Relaxed structures: P21/m TiS3(10-1) on P63/mmc MoTe2(0001)

2 cells of TiS3(10-1) on 6 of MoTe2(0001), with [010] along [11-20]; the film is strained by +4.2% and −3.5% in the plane and −0.1% along its normal. The learned potential PET-MAD placed the film on the substrate, for up to three pairs of terminations. DFT then relaxed up to 6 Å on each side of the interface, with the rest of the substrate held and the rest of the film rigid, and the same atoms of each slab alone.

The interface (24 Mo, 60 S, 48 Te and 20 Ti atoms), relaxed in r2SCAN+rVV10:
152
Lattice="3.5458 0 0 0 18.4246 0 0 0 64" pbc="T T F"
Te 1.768 1.024 7.701
Te 3.541 4.094 7.701
Te 1.768 7.165 7.701
Te 3.541 10.236 7.701
Te 1.768 13.307 7.701
Te 3.541 16.378 7.701
Mo 3.539 2.048 9.491
Mo 1.766 5.119 9.491
Mo 3.539 8.19 9.491
Mo 1.766 11.26 9.491
Mo 3.539 14.331 9.491
Mo 1.766 17.402 9.491
Te 1.767 1.024 11.285
Te 3.54 4.094 11.285
Te 1.767 7.165 11.285
Te 3.54 10.236 11.285
Te 1.767 13.307 11.285
Te 3.54 16.377 11.285
Te 0 2.047 14.763
Te 1.773 5.118 14.763
Te 0 8.189 14.763
Te 1.773 11.259 14.763
Te 0 14.33 14.763
Te 1.773 17.401 14.763
Mo 1.773 1.024 16.558
Mo 0 4.094 16.558
Mo 1.773 7.165 16.558
Mo 0 10.236 16.558
Mo 1.773 13.307 16.558
Mo 0 16.377 16.558
Te 0 2.047 18.353
Te 1.773 5.118 18.353
Te 0 8.189 18.353
Te 1.773 11.259 18.353
Te 0 14.33 18.353
Te 1.773 17.401 18.353
Te 1.773 1.024 21.882
Te 0 4.094 21.882
Te 1.773 7.165 21.882
Te 0 10.236 21.882
Te 1.773 13.307 21.882
Te 0 16.377 21.882
Mo 0 2.047 23.678
Mo 1.773 5.118 23.678
Mo 0 8.189 23.678
Mo 1.773 11.259 23.678
Mo 0 14.33 23.678
Mo 1.773 17.401 23.678
Te 1.773 1.024 25.473
Te 0 4.094 25.473
Te 1.773 7.165 25.473
Te 0 10.236 25.473
Te 1.773 13.307 25.473
Te 0 16.377 25.473
Te 1.792 11.226 28.939
Te 0.007 14.305 28.904
Te 1.784 17.404 28.889
Te 0.015 2.061 28.954
Te 1.801 5.097 29.01
Te 0.022 8.155 28.981
Mo 1.786 0.995 30.717
Mo 0.022 10.223 30.746
Mo 1.779 13.29 30.708
Mo 0.01 16.372 30.673
Mo 0.03 4.069 30.803
Mo 1.797 7.152 30.787
Te 0.015 1.973 32.532
Te 1.794 11.264 32.524
Te 0.002 14.347 32.469
Te 1.784 17.36 32.487
Te 1.809 5.105 32.592
Te 0.023 8.195 32.565
S 0.248 3.523 35.62
S 0.257 12.678 35.605
S 0.252 15.821 35.718
S 0.251 6.691 35.764
S 2.025 0.845 35.855
S 2.023 9.988 35.876
Ti 2.022 4.981 36.39
Ti 2.027 14.138 36.414
Ti 0.25 1.718 37.422
Ti 0.257 10.897 37.429
S 0.251 6.142 37.744
S 2.031 9.169 37.746
S 0.256 15.352 37.719
S 2.022 18.395 37.698
S 2.024 3.276 38.227
S 2.027 12.465 38.235
S 0.253 1.509 40.098
S 0.254 10.719 40.105
S 0.254 4.814 40.483
S 2.029 8.04 40.496
S 0.254 14.027 40.483
S 2.029 17.253 40.496
Ti 2.028 3.087 40.828
Ti 2.028 12.299 40.828
Ti 0.251 8.959 42.012
Ti 0.251 18.171 42.012
S 0.249 4 42.341
S 0.249 13.213 42.341
S 2.024 7.237 42.359
S 2.024 16.449 42.359
S 2.025 1.308 42.729
S 2.025 10.52 42.729
S 0.252 8.8 44.669
S 0.252 18.012 44.669
S 0.254 2.873 45.045
S 0.254 12.086 45.045
S 2.029 6.099 45.057
S 2.029 15.312 45.057
Ti 2.028 1.146 45.39
Ti 2.028 10.358 45.39
Ti 0.251 7.018 46.574
Ti 0.251 16.23 46.574
S 0.249 2.059 46.903
S 2.024 5.296 46.921
S 0.249 11.272 46.903
S 2.024 14.508 46.921
S 2.025 8.579 47.291
S 2.025 17.791 47.291
S 0.252 6.858 49.231
S 0.252 16.071 49.231
S 0.254 0.932 49.607
S 2.029 4.158 49.619
S 0.254 10.145 49.607
S 2.029 13.37 49.619
Ti 2.028 8.417 49.952
Ti 2.028 17.63 49.952
Ti 0.251 5.077 51.136
Ti 0.251 14.289 51.136
S 0.249 0.118 51.465
S 2.024 3.355 51.483
S 0.249 9.331 51.465
S 2.024 12.567 51.483
S 2.025 6.638 51.853
S 2.025 15.85 51.853
S 0.255 4.924 53.724
S 0.255 14.136 53.724
S 2.027 2.076 54.223
S 0.258 8.213 54.189
S 2.027 11.288 54.223
S 0.258 17.425 54.189
Ti 2.028 6.474 54.511
Ti 2.028 15.686 54.511
Ti 0.253 3.259 55.533
Ti 0.253 12.471 55.533
S 0.253 7.367 56.039
S 0.253 16.579 56.039
S 2.029 1.568 56.209
S 2.029 10.781 56.209
S 2.029 4.694 56.358
S 2.029 13.907 56.358

The strained slab of P21/m TiS3(10-1) alone (60 S and 20 Ti atoms), relaxed in r2SCAN+rVV10:
80
Lattice="3.5458 0 0 0 18.4246 0 0 0 34.56" pbc="T T F"
S 0.258 3.479 6.875
S 0.258 12.691 6.874
S 0.258 6.616 7.019
S 0.258 15.828 7.019
S 2.029 0.818 7.184
S 2.029 10.03 7.184
Ti 2.03 4.918 7.696
Ti 2.03 14.13 7.696
Ti 0.257 1.7 8.731
Ti 0.257 10.912 8.73
S 0.258 6.131 9.007
S 2.03 9.168 9.028
S 0.258 15.343 9.007
S 2.03 18.381 9.028
S 2.029 3.265 9.535
S 2.029 12.477 9.535
S 0.255 1.523 11.404
S 0.255 10.735 11.404
S 0.256 4.833 11.777
S 2.03 8.059 11.789
S 0.256 14.046 11.777
S 2.03 17.272 11.789
Ti 2.029 3.106 12.122
Ti 2.029 12.318 12.122
Ti 0.252 8.978 13.306
Ti 0.252 18.19 13.306
S 0.25 4.019 13.635
S 0.25 13.232 13.635
S 2.025 7.256 13.653
S 2.025 16.468 13.653
S 2.026 1.326 14.023
S 2.026 10.539 14.023
S 0.253 8.818 15.963
S 0.253 18.031 15.963
S 0.256 2.892 16.339
S 0.256 12.104 16.339
S 2.03 6.118 16.351
S 2.03 15.331 16.351
Ti 2.029 1.165 16.684
Ti 2.029 10.377 16.684
Ti 0.252 7.037 17.867
Ti 0.252 16.249 17.867
S 0.25 2.078 18.197
S 2.025 5.315 18.215
S 0.25 11.29 18.197
S 2.025 14.527 18.215
S 2.026 8.598 18.585
S 2.026 17.81 18.585
S 0.253 6.877 20.525
S 0.253 16.09 20.525
S 0.256 0.951 20.901
S 2.03 4.177 20.913
S 0.256 10.163 20.901
S 2.03 13.389 20.913
Ti 2.029 8.436 21.246
Ti 2.029 17.648 21.246
Ti 0.252 5.095 22.43
Ti 0.252 14.308 22.43
S 0.25 0.137 22.759
S 2.025 3.374 22.776
S 0.25 9.349 22.759
S 2.025 12.586 22.776
S 2.026 6.656 23.146
S 2.026 15.869 23.146
S 0.256 4.943 25.017
S 0.256 14.155 25.017
S 2.028 2.095 25.517
S 0.259 8.232 25.482
S 2.028 11.307 25.517
S 0.259 17.444 25.482
Ti 2.029 6.493 25.805
Ti 2.029 15.705 25.805
Ti 0.254 3.278 26.827
Ti 0.254 12.49 26.827
S 0.254 7.386 27.333
S 0.254 16.598 27.333
S 2.03 1.587 27.502
S 2.03 10.799 27.502
S 2.03 4.713 27.651
S 2.03 13.925 27.651
